Relaxed structures: CrPt2Al4

In CrPt2Al4, one Al atom in 24 (11-fold site) was replaced by Si, Ga or Ge. All runs used one cell of 42 atoms, in which the atoms and the lattice relaxed.

CrPt2Al4 (C2/m), spin-polarized, relaxed in PBEsol:
{"group": "C2/m", "cell": {"a": 7.338, "b": 4.238, "c": 7.233, "beta": 109.81}, "sites": [["Al", "4i", 0.1161, 0.5, 0.8484], ["Al", "4i", 0.13, 0, 0.3896], ["Cr", "2a", 0, 0, 0], ["Pt", "4i", 0.2462, 0.5, 0.2382]]}

CrPt2Al4 (C2/m), spin-polarized, relaxed in HSE06:
{"group": "C2/m", "cell": {"a": 7.377, "b": 4.258, "c": 7.279, "beta": 109.87}, "sites": [["Al", "4i", 0.1147, 0.5, 0.8443], ["Al", "4i", 0.1307, 0, 0.3921], ["Cr", "2a", 0, 0, 0], ["Pt", "4i", 0.2463, 0.5, 0.2382]]}

CrPt2Al4 (C2/m), spin-polarized, relaxed in HSE12:
{"group": "C2/m", "cell": {"a": 7.372, "b": 4.255, "c": 7.275, "beta": 109.87}, "sites": [["Al", "4i", 0.1145, 0.5, 0.8439], ["Al", "4i", 0.1308, 0, 0.3923], ["Cr", "2a", 0, 0, 0], ["Pt", "4i", 0.2463, 0.5, 0.2382]]}

Si substituting for Al (11-fold site) in CrPt2Al4 (C2/m), 1 in 24, spin-polarized, relaxed in PBEsol:
42
Lattice="0 -7.337 -0.0006 6.354 3.6685 0.0013 -2.116 -1.2216 13.5646" pbc="T T T"
Al 0 -4.891 1.032
Al 2.118 -1.223 0.994
Al 4.236 2.445 1.034
Pt 0.004 -2.443 1.616
Pt 4.232 -2.443 1.614
Pt 2.118 1.218 1.614
Al 2.117 -3.665 2.642
Al 0.002 -0.003 2.642
Al 4.237 0 2.642
Al 4.237 -2.445 4.144
Al 2.119 1.224 4.144
Al 0 -2.446 4.155
Pt 0.001 -7.333 5.174
Pt 2.122 -3.669 5.174
Pt 4.235 -0.001 5.175
Al 0.001 -4.885 5.755
Al 2.114 -1.225 5.754
Al 4.242 2.444 5.756
Cr 0.001 -2.445 6.83
Cr 4.237 -2.445 6.789
Cr 2.119 1.223 6.789
Al 0.001 -7.297 7.806
Al 2.153 -3.688 7.807
Al 4.202 -0.019 7.807
Pt 0.001 -4.844 8.42
Pt 2.078 -1.246 8.421
Pt 4.277 2.423 8.421
Si 0.001 -2.445 9.38
Al 4.237 -2.445 9.426
Al 2.119 1.224 9.426
Al 0.002 -4.905 10.929
Al 4.225 -4.883 10.93
Al 2.133 -1.214 10.93
Pt 0.002 -2.445 11.858
Pt 4.238 -2.444 11.947
Pt 2.12 1.224 11.947
Al 2.114 -3.664 12.54
Al 0.002 -0.006 12.54
Al 4.244 0.005 12.543
Cr 0.002 -4.89 13.558
Cr 2.12 -1.222 13.558
Cr 4.238 2.447 13.559

Si substituting for Al (11-fold site) in CrPt2Al4 (C2/m), 1 in 24, spin-polarized, relaxed in HSE06:
42
Lattice="0.0015 -7.3723 -0.0024 6.3824 3.6849 0.0047 -2.1199 -1.2239 13.6532" pbc="T T T"
Al 2.128 -1.229 1.04
Al 0.001 -4.915 1.066
Al 4.255 2.457 1.07
Pt 0.005 -2.455 1.622
Pt 4.252 -2.456 1.623
Pt 2.127 1.224 1.623
Al 2.128 -3.685 2.677
Al 0.002 -0.001 2.677
Al 4.257 0 2.679
Al 0.003 -2.456 4.152
Al 4.259 -2.456 4.15
Al 2.131 1.23 4.15
Pt 0.005 -7.367 5.208
Pt 2.135 -3.686 5.211
Pt 4.257 0 5.213
Al 0.005 -4.908 5.758
Al 2.128 -1.229 5.76
Al 4.262 2.457 5.763
Cr 4.259 -2.456 6.836
Cr 2.131 1.23 6.836
Cr 0.004 -2.455 6.851
Al 0.005 -7.332 7.885
Al 2.165 -3.704 7.887
Al 4.226 -0.018 7.889
Pt 0.004 -4.863 8.473
Pt 2.088 -1.252 8.476
Pt 4.302 2.433 8.478
Si 0.005 -2.455 9.475
Al 4.261 -2.456 9.514
Al 2.132 1.231 9.514
Al 0.008 -4.922 10.983
Al 4.253 -4.906 10.985
Al 2.145 -1.219 10.985
Pt 0.008 -2.453 11.947
Pt 4.264 -2.454 12.028
Pt 2.135 1.233 12.028
Al 2.133 -3.68 12.598
Al 0.008 0.001 12.598
Al 4.266 0.005 12.602
Cr 0.008 -4.909 13.647
Cr -2.119 -1.225 13.647
Cr 2.135 -1.225 13.649

Si substituting for Al (11-fold site) in CrPt2Al4 (C2/m), 1 in 24, spin-polarized, relaxed in HSE12:
42
Lattice="0.0013 -7.3668 -0.0025 6.3778 3.6822 0.0049 -2.1181 -1.2229 13.6454" pbc="T T T"
Al 2.126 -1.228 1.042
Al 0.001 -4.911 1.067
Al 4.252 2.455 1.072
Pt 0.005 -2.453 1.62
Pt 4.249 -2.455 1.622
Pt 2.126 1.223 1.622
Al 2.127 -3.682 2.677
Al 0.002 -0.001 2.677
Al 4.254 0 2.68
Al 0.003 -2.454 4.147
Al 4.256 -2.454 4.147
Al 2.129 1.229 4.147
Pt 0.005 -7.361 5.206
Pt 2.134 -3.683 5.208
Pt 4.254 0 5.21
Al 0.005 -4.905 5.752
Al 2.127 -1.228 5.754
Al 4.259 2.455 5.757
Cr 0.005 -2.453 6.845
Cr 4.256 -2.454 6.833
Cr 2.13 1.229 6.833
Al 0.005 -7.327 7.883
Al 2.164 -3.701 7.886
Al 4.223 -0.017 7.887
Pt 0.004 -4.858 8.469
Pt 2.085 -1.252 8.471
Pt 4.3 2.431 8.474
Si 0.006 -2.452 9.472
Al 4.258 -2.454 9.51
Al 2.131 1.23 9.51
Al 0.008 -4.918 10.975
Al 4.251 -4.903 10.977
Al 2.144 -1.218 10.977
Pt 0.008 -2.451 11.94
Pt 4.261 -2.452 12.021
Pt 2.134 1.232 12.021
Al 2.132 -3.678 12.588
Al 0.008 0.001 12.588
Al 4.263 0.005 12.593
Cr 0.009 -4.905 13.639
Cr -2.117 -1.224 13.639
Cr 2.133 -1.224 13.641

Ga substituting for Al (11-fold site) in CrPt2Al4 (C2/m), 1 in 24, spin-polarized, relaxed in PBEsol:
42
Lattice="0.0012 -7.3426 -0.0016 6.3571 3.6703 0.0032 -2.114 -1.2205 13.6064" pbc="T T T"
Cr 2.12 -3.673 0
Cr 6.357 -3.672 0.001
Cr 4.239 0 0.001
Al 0.001 -4.895 1.031
Al 2.119 -1.224 1.03
Al 4.238 2.447 1.034
Pt 0 -2.448 1.622
Pt 4.239 -2.449 1.622
Pt 2.118 1.224 1.622
Al 2.119 -3.67 2.651
Al 0.001 -0.001 2.651
Al 4.239 -0.001 2.652
Al 0.002 -2.446 4.157
Al 4.241 -2.447 4.153
Al 2.121 1.225 4.153
Pt 2.123 -3.67 5.183
Pt 0.003 0.002 5.183
Pt 4.241 0.001 5.184
Al 0.003 -4.892 5.768
Al 2.12 -1.224 5.77
Al 4.242 2.447 5.772
Cr 0.003 -2.446 6.819
Cr 4.241 -2.447 6.802
Cr 2.122 1.225 6.802
Al 2.12 -3.669 7.834
Al 0.003 -0.001 7.834
Al 4.243 0.002 7.835
Pt 0.003 -4.914 8.417
Pt 4.224 -4.884 8.418
Pt 2.139 -1.213 8.418
Ga 0.003 -2.446 9.454
Al 4.242 -2.447 9.456
Al 2.122 1.225 9.456
Al 0.006 -4.89 10.954
Al 2.123 -1.222 10.955
Al 4.245 2.449 10.957
Pt 0.006 -2.444 12.004
Pt 4.245 -2.445 11.985
Pt 2.125 1.227 11.985
Al 0.007 -7.338 12.578
Al 2.127 -3.67 12.58
Al 4.242 0.002 12.582

Ga substituting for Al (11-fold site) in CrPt2Al4 (C2/m), 1 in 24, spin-polarized, relaxed in HSE06:
42
Lattice="-0.0005 -7.3781 -0.0039 6.3903 3.6895 0.0079 -2.1175 -1.2225 13.6914" pbc="T T T"
Cr 2.13 -3.691 0
Cr 6.388 -3.687 0.004
Cr 4.261 0.001 0.004
Al 0 -4.919 1.064
Al 2.13 -1.229 1.064
Al 4.26 2.46 1.072
Pt 2.13 -6.147 1.631
Pt -0.001 -2.46 1.631
Pt 4.261 -2.459 1.635
Al 2.131 -3.685 2.685
Al 0.004 0 2.685
Al 4.262 0.001 2.689
Al 0.003 -2.457 4.163
Al 4.264 -2.457 4.164
Al 2.134 1.232 4.164
Pt 2.136 -3.686 5.215
Pt 0.006 0.004 5.215
Pt 4.265 0.003 5.218
Al 0.006 -4.914 5.776
Al 2.135 -1.227 5.779
Al 4.267 2.462 5.784
Cr 4.266 -2.456 6.846
Cr 2.136 1.233 6.846
Cr 0.006 -2.456 6.853
Al 2.134 -3.684 7.909
Al 0.006 0.002 7.909
Al 4.268 0.005 7.913
Pt 0.006 -4.935 8.469
Pt 4.249 -4.905 8.473
Pt 2.154 -1.216 8.473
Ga 0.008 -2.454 9.535
Al 4.269 -2.454 9.534
Al 2.139 1.235 9.534
Al 0.01 -4.912 11.006
Al 2.141 -1.223 11.01
Al 4.271 2.465 11.014
Pt 0.013 -2.452 12.087
Pt 4.273 -2.452 12.063
Pt 2.143 1.237 12.063
Al 0.012 -7.369 12.63
Al 2.144 -3.682 12.634
Al 4.271 0.007 12.638

Ga substituting for Al (11-fold site) in CrPt2Al4 (C2/m), 1 in 24, spin-polarized, relaxed in HSE12:
42
Lattice="-0.0004 -7.3729 -0.0041 6.3857 3.6868 0.0081 -2.1155 -1.2214 13.6827" pbc="T T T"
Cr 2.129 -3.688 0
Cr 6.384 -3.685 0.004
Cr 4.258 0.001 0.004
Al 0 -4.915 1.067
Al 2.129 -1.229 1.066
Al 4.257 2.458 1.075
Pt 2.128 -6.143 1.63
Pt -0.001 -2.458 1.63
Pt 4.258 -2.458 1.634
Al 2.13 -3.683 2.685
Al 0.004 0 2.685
Al 4.259 0.001 2.689
Al 0.004 -2.456 4.159
Al 4.261 -2.455 4.16
Al 2.132 1.232 4.16
Pt 2.135 -3.683 5.212
Pt 0.006 0.004 5.212
Pt 4.263 0.003 5.215
Al 0.006 -4.911 5.769
Al 2.134 -1.226 5.773
Al 4.264 2.461 5.777
Cr 0.006 -2.454 6.848
Cr 4.263 -2.454 6.842
Cr 2.135 1.233 6.842
Al 2.133 -3.682 7.908
Al 0.007 0.002 7.908
Al 4.265 0.005 7.912
Pt 0.006 -4.931 8.464
Pt 4.247 -4.902 8.468
Pt 2.152 -1.215 8.468
Ga 0.009 -2.453 9.53
Al 4.266 -2.452 9.529
Al 2.137 1.234 9.529
Al 0.01 -4.909 10.997
Al 2.139 -1.222 11.001
Al 4.268 2.464 11.005
Pt 0.013 -2.45 12.079
Pt 4.27 -2.45 12.055
Pt 2.142 1.236 12.055
Al 0.013 -7.364 12.619
Al 2.143 -3.68 12.623
Al 4.269 0.007 12.628

Ge substituting for Al (11-fold site) in CrPt2Al4 (C2/m), 1 in 24, spin-polarized, relaxed in PBEsol:
42
Lattice="0 -7.3474 -0.0007 6.363 3.6737 0.0013 -2.1189 -1.2233 13.5898" pbc="T T T"
Cr 2.121 -3.675 -0.001
Cr 6.362 -3.673 0
Al 0 -4.898 1.035
Al 2.121 -1.225 1.016
Al 4.242 2.449 1.036
Pt 0.002 -2.448 1.621
Pt 4.24 -2.448 1.619
Pt 2.121 1.222 1.619
Al 2.119 -3.671 2.646
Al 0.001 -0.003 2.646
Al 4.243 0.001 2.646
Al 4.243 -2.449 4.148
Al 2.122 1.226 4.148
Al 0 -2.449 4.16
Pt 0.002 -7.344 5.176
Pt 2.125 -3.674 5.177
Pt 4.241 -0.001 5.177
Al 0.001 -4.892 5.758
Al 2.118 -1.227 5.758
Al 4.248 2.447 5.759
Cr 0.001 -2.448 6.833
Cr 4.243 -2.448 6.793
Cr 2.122 1.225 6.793
Al 0.001 -7.323 7.804
Al 2.143 -3.685 7.805
Al 4.222 -0.012 7.805
Pt 0.001 -4.9 8.418
Pt 4.241 -4.897 8.418
Pt 2.123 -1.223 8.419
Ge 0.001 -2.448 9.421
Al 4.243 -2.448 9.44
Al 2.122 1.225 9.44
Al 0.002 -4.928 10.955
Al 4.217 -4.882 10.955
Al 2.15 -1.208 10.955
Pt 0.002 -2.448 11.958
Pt 4.244 -2.448 11.969
Pt 2.123 1.226 11.969
Al 2.121 -3.671 12.574
Al 0.002 -0.002 12.574
Al 4.247 0.003 12.576
Cr 2.124 -1.223 13.589

Ge substituting for Al (11-fold site) in CrPt2Al4 (C2/m), 1 in 24, spin-polarized, relaxed in HSE06:
42
Lattice="0.0017 -7.3832 -0.0026 6.3915 3.6901 0.0052 -2.1222 -1.2252 13.6769" pbc="T T T"
Cr 2.131 -3.693 0
Cr 6.392 -3.693 0.002
Cr 4.263 0 0.002
Al 0.001 -4.922 1.069
Al 2.131 -1.231 1.057
Al 4.261 2.46 1.074
Pt 0.002 -2.46 1.626
Pt 4.261 -2.462 1.629
Pt 2.13 1.229 1.629
Al 2.131 -3.69 2.682
Al 0.002 -0.001 2.682
Al 4.263 0 2.684
Al 0.003 -2.46 4.155
Al 4.266 -2.46 4.156
Al 2.134 1.232 4.156
Pt 0.006 -7.378 5.211
Pt 2.138 -3.691 5.214
Pt 4.264 0 5.216
Al 0.005 -4.917 5.762
Al 2.133 -1.23 5.764
Al 4.267 2.461 5.767
Cr 0.005 -2.459 6.85
Cr 4.266 -2.459 6.839
Cr 2.135 1.232 6.839
Al 0.006 -7.353 7.881
Al 2.159 -3.703 7.884
Al 4.242 -0.012 7.885
Pt 0.005 -4.913 8.472
Pt 2.129 -1.232 8.474
Pt 4.27 2.459 8.477
Ge 0.006 -2.458 9.515
Al 4.267 -2.459 9.524
Al 2.135 1.233 9.524
Al 0.009 -4.949 11.007
Al 4.243 -4.903 11.01
Al 2.166 -1.211 11.01
Pt 0.01 -2.456 12.048
Pt 4.271 -2.457 12.048
Pt 2.139 1.235 12.048
Al 2.138 -3.686 12.631
Al 0.008 0.003 12.631
Al 4.272 0.005 12.635

Ge substituting for Al (11-fold site) in CrPt2Al4 (C2/m), 1 in 24, spin-polarized, relaxed in HSE12:
42
Lattice="0.0016 -7.3773 -0.0027 6.3866 3.6873 0.0054 -2.1203 -1.2241 13.6688" pbc="T T T"
Cr 2.13 -3.69 -0.001
Cr 4.259 0 0.002
Cr 6.386 3.687 0.005
Al 0.001 -4.918 1.07
Al 2.13 -1.23 1.058
Al 4.258 2.458 1.076
Pt 0.002 -2.458 1.624
Pt 4.257 -2.46 1.628
Pt 2.128 1.228 1.628
Al 2.13 -3.687 2.682
Al 0.002 -0.001 2.682
Al 4.26 0 2.684
Al 0.003 -2.458 4.15
Al 4.262 -2.458 4.152
Al 2.133 1.231 4.152
Pt 0.006 -7.372 5.208
Pt 2.136 -3.688 5.211
Pt 4.261 0.001 5.213
Al 0.005 -4.914 5.756
Al 2.132 -1.228 5.758
Al 4.264 2.46 5.761
Cr 0.005 -2.457 6.844
Cr 4.263 -2.457 6.835
Cr 2.133 1.231 6.835
Al 0.006 -7.346 7.879
Al 2.159 -3.701 7.882
Al 4.238 -0.013 7.883
Pt 0.005 -4.906 8.468
Pt 2.125 -1.233 8.47
Pt 4.27 2.456 8.473
Ge 0.006 -2.456 9.511
Al 4.264 -2.457 9.52
Al 2.134 1.232 9.52
Al 0.009 -4.945 10.999
Al 4.24 -4.899 11.002
Al 2.164 -1.21 11.002
Pt 0.01 -2.454 12.038
Pt 4.268 -2.455 12.041
Pt 2.137 1.234 12.041
Al 2.137 -3.683 12.622
Al 0.009 0.003 12.622
Al 4.269 0.005 12.625
